Relaxed structures: amorphous Ti87Te13 oxide

A learned potential made each cell by melting and quenching, and DFT then relaxed it at 0 K.

A cell of the glass, with its volume free (O66Te4Ti29), relaxed in r2SCAN+rVV10:
99
Lattice="10.5382 0 0 0 10.5382 0 0 0 10.5382" pbc="T T T"
Ti 4.09 8.714 0.092
Ti 8.167 3.613 0.242
O 9.472 2.364 0.303
Ti 0.783 2.29 0.401
O 0.74 4.14 0.513
O 2.844 2.77 0.666
Ti 3.723 4.469 0.675
O 8.974 5.192 0.659
O 10.124 9.012 0.728
Te 8.229 9.271 0.71
O 2.431 8.673 0.883
Te 0.204 5.82 1.184
O 5.45 8.934 1.285
O 4.53 0.817 1.519
Ti 6.109 1.915 1.565
O 2.502 5.484 1.653
O 4.82 5.752 1.886
O 4.747 3.281 2.008
O 7.202 3.499 1.987
O 6.904 0.272 2.075
O 1.251 1.619 2.127
O 8.161 8.238 2.247
Ti 3.169 1.891 2.332
Ti 5.167 9.907 2.798
O 9.029 1.09 2.868
Ti 5.847 4.72 2.994
O 0.625 9.846 3.127
O 10.205 5.325 3.163
Ti 3.357 6.326 3.187
O 3.938 8.144 3.201
O 7.236 5.921 3.387
O 1.551 7.285 3.375
Ti 2.208 9.03 3.442
O 3.416 0.085 3.541
Ti 0.086 0.91 3.704
O 5.855 1.377 3.778
O 3.054 2.918 3.81
Ti 7.622 0.574 3.955
Ti 7.689 7.578 3.958
O 6.591 9.298 4.044
O 0.006 2.928 4.137
Te 9.041 4.118 4.222
O 4.667 5.765 4.345
O 2.04 5.226 4.453
O 9.407 7.458 4.567
O 5.846 3.861 4.749
Ti 0.451 6.454 4.696
Ti 1.75 3.471 4.907
O 7.892 2.266 4.965
O 1.477 1.253 5.073
O 9.33 0.258 5.202
O 2.115 9.075 5.276
Ti 5.853 2.193 5.54
O 6.453 7.335 5.545
O 10.093 4.957 5.62
Ti 2.936 0.347 5.682
O 6.807 0.34 5.899
O 4.237 1.574 5.952
Ti 5.835 5.516 6.002
O 7.615 4.908 6.179
Ti 6.128 9.164 6.232
O 4.301 9.305 6.239
O 1.158 7.004 6.441
O 2.262 3.56 6.643
Ti 8.396 1.571 6.711
O 8.32 8.683 6.69
Ti 2.885 8.021 6.834
Te 9.988 9.544 6.769
O 9.454 2.943 7.048
O 4.008 6.598 6.989
O 2.311 0.25 7.424
O 6.733 2.239 7.363
O 5.167 4.316 7.362
Ti 8.865 4.646 7.53
O 9.283 0.392 7.833
O 9.115 6.526 7.885
O 6.42 6.326 8.009
O 6.295 8.978 8.024
O 0.294 4.918 8.217
Ti 0.403 6.85 8.242
Ti 1.819 3.938 8.326
Ti 7.58 7.688 8.298
O 2.187 8.203 8.463
O 10.243 8.668 8.594
Ti 4.707 5.826 8.675
O 4.179 2.205 8.792
Ti 5.746 3.041 8.765
Ti 2.841 0.89 8.992
O 7.861 4.06 8.977
O 1.393 2.373 9.094
O 2.989 4.935 9.342
O 3.984 10.125 9.535
O 4.505 7.165 9.83
O 5.309 4.517 9.999
O 0.776 6.839 10.032
O 7.834 7.808 10.11
O 1.384 0.265 10.178
Ti 1.016 8.999 10.175
O 6.605 2.198 10.369

A cell of the glass, with its volume free (O68Te5Ti29), relaxed in r2SCAN+rVV10:
102
Lattice="10.5997 0 0 0 10.5997 0 0 0 10.5997" pbc="T T T"
Ti 3.761 2.141 0.295
O 5.159 4.862 0.357
O 7.327 6.526 0.45
O 9.376 4.826 0.451
O 2.52 8.482 0.46
O 2.443 1.06 0.556
O 5.546 1.471 0.679
Ti 9.574 2.918 0.746
Ti 8.97 10.159 0.707
O 9.385 7.936 0.916
O 4.816 9.555 0.877
O 8.739 1.253 1.04
Ti 0.766 8.263 1.01
O 0.23 10.151 0.971
O 7.017 4.042 1.729
Te 2.072 5.149 1.7
O 0.58 2.402 1.806
O 3.766 3.183 1.852
Ti 7.491 7.618 1.931
O 1.119 6.723 2.076
Ti 1.562 0.544 2.152
Ti 5.175 4.313 2.152
O 3.77 5.805 2.307
O 8.037 9.478 2.278
O 9.259 3.42 2.646
O 5.82 7.821 2.692
Ti 4.617 9.637 2.698
O 3.318 0.289 2.788
O 1.269 9.263 2.797
O 8.375 6.456 2.982
Ti 8.055 4.735 3.243
O 1.725 4.384 3.378
Ti 0.303 3.091 3.612
O 6.002 5.309 3.638
O 3.599 8.434 3.634
O 5.922 10.572 3.588
O 1.187 1.369 3.838
O 5.716 2.78 3.954
Ti 4.426 6.737 4.06
Ti 7.78 9.991 4.055
O 10.089 4.955 4.398
Ti 1.751 8.484 4.368
O 9.378 0.074 4.498
O 2.51 6.672 4.688
O 0.009 7.879 4.751
O 7.855 8.466 4.916
O 7.806 4.179 5.043
O 4.094 4.855 5.026
Te 5.363 1.313 5.095
O 9.764 2.522 5.135
Ti 5.838 4.261 5.415
O 7.173 0.739 5.473
O 1.546 3.235 5.503
Ti 2.288 4.952 5.546
O 1.862 9.951 5.459
O 5.091 7.34 5.594
Ti 1.556 1.193 5.704
Ti 9.383 8.098 5.942
Ti 9.027 1.13 6.027
Te 9.451 4.555 6.097
O 5.757 2.671 6.538
O 8.719 6.405 6.451
O 0.937 5.734 6.64
O 6.389 5.277 6.749
O 4.458 9.847 6.718
O 0.184 0.918 6.947
O 2.932 1.436 6.87
O 8.953 9.811 6.977
Ti 4.651 8.097 7.193
O 8.387 2.393 7.322
O 3.198 4.709 7.426
O 2.886 7.578 7.425
O 0.247 8.184 7.434
O 6.626 8.395 7.506
Ti 7.155 6.557 7.829
Ti 3.407 0.07 7.993
Ti 0.121 9.922 8.072
Ti 1.418 6.768 8.172
Ti 6.952 2.392 8.361
Ti 7.81 9.422 8.539
O 6.748 0.558 8.573
O 5.305 6.549 8.577
Te 1.302 3.361 8.662
O 1.794 10.151 8.666
Ti 4.225 4.937 8.849
O 8.521 7.704 8.828
O 5.773 3.811 8.926
O 7.999 5.369 8.978
O 0.722 5.074 9.066
O 4.45 9.035 9.097
O 4.282 1.092 9.229
O 9.482 10.149 9.395
O 3.002 6.309 9.66
O 2.94 3.508 9.757
O 0.129 2.568 9.882
O 0.427 7.331 9.885
O 7.839 2.926 9.968
Ti 5.654 0.074 10.216
Ti 9.252 6.516 10.21
Ti 6.996 4.563 10.427
O 7.242 9.549 10.381
Te 4.154 7.719 10.493

A cell of the glass, with its volume free (O66Te4Ti29), relaxed in r2SCAN+rVV10:
99
Lattice="10.4975 0 0 0 10.4975 0 0 0 10.4975" pbc="T T T"
O 8.026 10.457 0.187
O 0.036 9.656 0.256
Ti 1.327 8.053 0.408
O 1.429 2.654 0.612
Ti 7.133 5.211 0.661
O 5.443 5.805 0.734
Ti 4.177 9.204 0.813
O 10.197 7.19 0.871
Te 7.165 8.936 1.001
O 2.39 9.357 1.342
O 9.098 2.095 1.355
Ti 9.684 0.22 1.49
O 5.762 10.092 1.672
O 0.468 4.639 1.802
O 1.93 6.794 1.76
O 6.548 2.089 2.068
Ti 0.448 2.787 2.17
O 0.717 0.848 2.342
O 7.924 4.77 2.257
O 4.331 7.888 2.454
Ti 0.176 6.31 2.61
O 3.754 0.713 2.65
O 8.627 9.903 2.67
Ti 7.903 2.893 3.048
O 0.691 8.902 3.13
Ti 2.196 10.216 3.119
Ti 5.493 0.938 3.238
Ti 3.021 6.391 3.222
O 9.056 7.309 3.202
O 3.491 4.628 3.29
O 9.639 2.631 3.747
O 1.552 2.871 3.651
O 6.562 7.137 3.709
Ti 9.664 8.895 4.029
O 9.749 5.244 4.078
Ti 7.879 5.962 4.055
O 1.409 6.282 4.085
Ti 5.126 8.219 4.12
O 5.709 9.952 4.238
O 7.294 1.552 4.367
O 7.097 4.14 4.36
O 3.123 9.064 4.355
O 4.763 2.426 4.514
Ti 3.14 3.346 4.529
O 9.942 0.252 4.793
O 1.932 0.626 4.757
O 4.016 6.731 4.801
Ti 0.397 1.831 5.039
O 8.258 9.209 5.454
Ti 5.863 3.677 5.637
O 10.461 7.919 5.592
Ti 8.219 0.654 5.665
Ti 10.375 5.874 5.698
O 8.346 6.476 5.857
O 3.926 4.33 6.026
Ti 2.722 9.747 6.046
O 1.831 2.88 6.054
O 5.962 5.514 6.13
O 5.492 8.092 6.231
O 9.412 1.92 6.404
O 9.827 4.365 6.582
O 1.534 5.64 6.577
Ti 4.248 6.389 6.626
O 4.225 10.46 6.715
O 6.889 0.243 6.921
O 6.948 3.05 6.892
Ti 9.109 8.372 6.881
O 2.921 7.97 6.95
O 1.389 0.041 7.057
Ti 2.498 3.825 7.488
Ti 7.059 6.314 7.451
Ti 8.671 3.378 7.558
Te 5.675 9.488 7.579
O 10.14 6.931 7.846
Ti 1.627 6.945 7.924
O 7.562 8.042 7.889
O 9.554 9.808 7.957
O 3.2 5.693 8.152
O 8.064 5.118 8.28
O 3.74 2.603 8.36
O 5.399 6.464 8.369
O 1.23 3.695 8.676
Te 0.616 10.473 8.79
O 8.802 2.188 9.006
O 1.402 8.743 8.991
O 6.021 1.36 9.513
Ti 9.609 6.262 9.658
O 1.203 6.369 9.688
Ti 4.22 6.135 9.914
O 3.728 0.169 10.039
Te 4.314 1.963 10.05
O 9.829 4.626 10.092
Ti 7.643 1.947 10.334
O 6.961 3.627 10.341
O 3.398 7.722 10.296
O 5.761 8.571 10.284
Ti 1.33 4.351 10.435
O 7.93 6.663 10.386
O 3.123 4.762 10.496

A cell of the glass, with its volume free (O66Te4Ti29), relaxed in r2SCAN+rVV10:
99
Lattice="10.5599 0 0 0 10.5599 0 0 0 10.5599" pbc="T T T"
O 0.116 9.476 0.046
Ti 1.89 5.688 0.091
Te 6.53 4.869 0.186
Ti 9.434 6.079 0.201
O 1.892 3.885 0.319
O 6.53 8.585 0.458
Ti 5.15 2.122 0.739
Ti 8.834 2.242 0.682
O 7.021 2.939 0.692
O 4.881 4.051 0.652
Ti 1.99 9.586 0.662
Ti 4.734 8.034 0.818
O 8.898 0.407 0.992
O 8.999 7.739 1.059
O 2.228 0.888 1.307
O 8.027 5.4 1.307
O 0.446 6.023 1.437
O 3.27 6.189 1.405
O 5.788 6.347 1.427
O 5.806 0.634 1.693
O 3.346 8.787 1.866
Ti 9.712 9.34 1.861
O 9.601 2.873 2.111
Ti 7.321 7.45 2.072
O 4.048 2.421 2.253
O 0.977 9.332 2.256
O 5.571 8.585 2.746
O 7.942 9.163 2.753
Te 4.019 5.172 2.871
Ti 6.518 10.386 3.061
Ti 0.882 6.304 3.221
Ti 2.862 1.485 3.263
O 7.879 1.16 3.419
O 10.02 7.776 3.402
Ti 9.898 1.739 3.542
O 1.134 1.932 3.485
O 2.23 5.009 3.485
O 7.571 6.478 3.524
Ti 3.802 8.448 3.695
O 10.017 10.393 3.75
O 3.436 10.386 3.824
O 4.391 6.655 4
O 1.988 7.755 4.002
O 10.228 5.402 4.192
Ti 0.595 9.073 4.414
O 5.824 0.672 4.69
Ti 8.711 7.09 4.794
O 9.227 2.74 4.901
Ti 7.353 1.863 5.059
O 3.42 1.989 5.067
O 6.677 3.554 5.311
O 4.589 8.96 5.401
O 7.34 8.022 5.543
Ti 4.18 0.391 5.714
O 1.084 3.31 5.684
Ti 10.192 4.37 5.745
O 1.543 10.029 5.687
O 10.206 8.051 5.807
O 8.612 5.682 6.038
Ti 5.714 7.757 6.328
O 7.743 1.127 6.624
Ti 7.32 4.435 6.722
Ti 2.388 2.842 6.767
O 3.647 4.152 6.824
O 0.63 5.644 6.822
O 6.141 5.833 6.897
O 4.001 6.914 7.207
O 5.236 0.804 7.286
O 2.848 1.079 7.256
O 9.156 3.713 7.32
Ti 1.605 10.128 7.508
Te 10.421 7.139 7.64
O 6.099 8.604 7.813
O 3.49 9.44 7.755
O 10.497 0.122 7.94
O 1.437 8.178 7.863
O 6.563 3.359 8.096
Te 4.443 5.282 8.11
Ti 6.825 1.571 8.181
O 1.321 2.946 8.365
Ti 10.032 3.03 8.791
Ti 3.317 7.924 8.834
Ti 4.134 0.374 8.91
O 2.775 5.815 9.005
O 8.537 1.698 9.149
O 8.291 9.461 9.072
Ti 7.068 8.158 9.327
O 8.105 6.646 9.421
Ti 9.618 0.012 9.542
O 2.111 0.209 9.475
O 0.275 6.168 9.51
O 5.858 0.938 9.669
O 4.929 7.151 9.657
O 3.769 2.037 9.909
O 9.383 4.05 10.131
O 4.126 9.46 10.146
O 0.044 1.773 10.257
O 2.243 7.846 10.36
Ti 1.933 2.048 10.451

A cell of the glass, with its volume free (O68Te5Ti29), relaxed in r2SCAN+rVV10:
102
Lattice="10.7504 0 0 0 10.7504 0 0 0 10.7504" pbc="T T T"
O 4.957 1.309 0.226
O 7.271 7.649 0.425
O 10.046 2.934 0.631
O 6.735 3.516 0.613
Ti 8.69 4.118 0.62
O 1.802 5.592 0.688
O 9.818 5.746 0.81
O 1.869 2.196 0.868
O 1.819 9.811 1.011
Ti 6.584 1.706 1.09
Ti 4.632 10.297 1.244
O 5.406 5.997 1.331
Ti 9.447 0.989 1.374
O 6.408 10.257 1.35
O 4.112 8.492 1.81
Ti 7.636 8.679 1.878
O 3.786 3.966 2.058
Te 2.214 8.182 2.124
Ti 5.578 4.179 2.186
O 8.857 10.168 2.153
O 8.219 4.703 2.326
Ti 2.27 4.941 2.279
O 8.141 1.808 2.399
O 4.178 0.427 2.746
Te 1.744 1.738 2.687
O 5.784 2.42 2.741
Ti 9.601 5.966 2.655
O 8.982 7.595 2.746
O 10.693 1.138 2.766
O 3.185 6.447 2.878
O 1.258 3.519 3.11
O 6.444 8.103 3.103
Ti 5.082 6.88 3.176
O 0.675 5.991 3.28
O 5.761 5.246 3.709
O 2.34 9.109 3.743
Ti 8.479 0.562 3.944
O 6.77 0.267 4.148
Ti 5.032 1.017 4.323
O 9.49 5.16 4.491
O 3.298 2.114 4.788
O 4.378 7.36 4.881
O 9.251 9.877 4.862
O 9.132 1.893 5.108
Ti 0.755 5.408 5.116
Te 7.959 4.295 5.197
O 4.351 10.334 5.242
O 2.641 4.74 5.3
Ti 3.262 8.929 5.388
O 1.856 7.012 5.566
Te 8.782 8.246 5.654
O 5.924 2.013 5.823
O 0.622 3.533 5.855
Te 2.459 2.961 6.229
O 7.404 5.738 6.29
Ti 3.58 6.228 6.289
O 1.697 9.293 6.4
O 1.086 1.304 6.521
O 10.661 6.033 6.573
O 7.294 8.939 6.571
Ti 9.992 2.28 6.692
O 8.959 3.87 6.811
O 4.657 4.91 6.972
O 10.072 8.441 6.99
O 3.891 8.014 7.102
Ti 0.927 7.428 7.242
O 8.322 1.19 7.521
Ti 6.456 1.789 7.47
Ti 1.592 10.652 7.647
O 2.435 6.132 7.82
O 3.496 10.468 7.846
O 6.832 3.498 8.154
Ti 7.841 5.284 8.162
O 4.659 2.326 8.289
Ti 6.907 9.373 8.319
O 5.968 0.194 8.394
O 10.739 10.369 8.517
O 10.284 2.179 8.604
Ti 5.059 4.157 8.551
O 8.388 6.979 8.561
Ti 3.721 8.553 8.893
O 1.801 8.771 8.952
Ti 9.148 0.636 9.129
O 0.423 6.556 9.08
O 5.695 8.31 9.146
O 2.121 1.197 9.226
Ti 3.975 0.836 9.251
O 1.321 3.939 9.344
O 6.23 5.612 9.252
O 8.334 9.734 9.276
O 8.875 4.759 9.581
Ti 2.266 5.49 9.646
O 3.81 4.507 9.782
Ti 9.656 6.757 9.931
O 3.739 7.102 10.039
Ti 0.796 2.427 10.08
O 3.971 9.926 10.218
Ti 0.677 9.601 10.285
Ti 5.661 6.849 10.478
O 8.082 1.284 10.62
O 10.559 0.543 10.664
O 10.261 8.376 10.748

A cell of the glass, with its volume free (O66Te4Ti29), relaxed in r2SCAN+rVV10:
99
Lattice="10.7455 0 0 0 10.7455 0 0 0 10.7455" pbc="T T T"
O 4.494 8.583 0.101
O 0.697 5.335 0.261
O 9.915 7.905 0.35
Ti 8.061 7.723 0.534
O 6.166 0.444 0.567
Ti 0.786 7.145 0.611
O 4.034 2.553 0.655
O 7.355 2.991 0.744
O 3.252 0.115 0.807
O 0.701 0.509 0.856
O 8.739 0.908 0.935
O 6.456 6.588 1.045
Ti 2.48 1.81 1.152
Ti 7.64 4.729 1.154
Ti 10.714 4.169 1.479
O 1.845 8.605 1.477
Te 3.671 9.267 1.648
O 4.019 6.595 1.683
Ti 7.038 1.308 1.902
O 0.486 2.5 2.086
O 9.156 4.701 2.178
O 7.898 8.339 2.232
Ti 10.116 0.915 2.399
O 6.453 4.78 2.593
Ti 5.401 6.415 2.736
O 0.439 6.928 2.654
O 10.088 9.85 2.712
O 1.409 4.558 2.867
O 2.733 2.046 2.967
O 6.541 10.685 3.098
O 8.593 1.706 3.215
O 6.016 2.307 3.239
Ti 0.687 8.789 3.165
O 2.079 9.972 3.638
O 5.519 8.049 3.726
Ti 7.159 8.984 3.765
Ti 1.399 2.722 4.008
O 2.706 6.947 4.089
O 0.103 1.288 4.164
Ti 6.105 3.94 4.243
Te 1.167 5.843 4.258
O 5.058 5.572 4.42
O 10.536 3.709 4.727
O 4.441 0.32 4.832
Ti 5.998 1.061 4.761
Ti 9.282 2.475 4.848
O 0.187 8.324 4.856
O 7.672 3.525 4.957
O 8.004 7.968 5.005
O 2.309 4.231 5.147
Ti 2.739 10.483 5.205
O 4.893 2.922 5.343
Ti 4.144 7.32 5.324
O 7.282 10.418 5.321
O 2.308 1.773 5.672
O 3.439 8.921 5.829
Ti 3.426 3.352 6.301
O 9.164 1.509 6.411
O 5.811 7.279 6.458
Ti 0.126 8.972 6.514
O 1.226 10.45 6.494
O 3.456 6.286 6.633
O 6.489 1.568 6.682
Ti 7.533 8.182 6.77
Ti 7.95 0.307 7.011
O 9.181 9.495 7.038
O 6.866 4.849 7.279
O 0.966 7.67 7.383
Ti 1.552 1.412 7.548
O 4.566 4.196 7.637
Ti 5.261 5.975 7.673
O 6.678 9.549 7.692
O 0.467 2.763 7.848
O 8.36 7.022 7.819
O 3.078 2.322 7.93
Ti 6.309 3.044 7.872
Ti 2.299 6.749 8.284
O 9.936 5.025 8.499
O 1.991 4.993 8.562
Ti 8.146 5.398 8.647
O 4.088 7.08 8.822
O 7.875 3.344 8.92
O 1.785 0.228 9.025
O 7.522 0.738 8.985
O 5.331 2.427 9.203
Ti 0.512 4.039 9.196
O 9.974 0.948 9.286
O 6.235 6.133 9.283
Te 6.085 10.325 9.574
Ti 3.704 3.317 9.771
O 1.734 7.49 9.885
Te 0.317 10.351 10.005
Ti 8.655 2.058 10.141
O 7.301 8.968 10.228
O 1.882 2.906 10.34
O 4.129 4.966 10.398
Ti 4.844 6.614 10.542
O 9.98 3.293 10.622
O 8.387 5.817 10.556
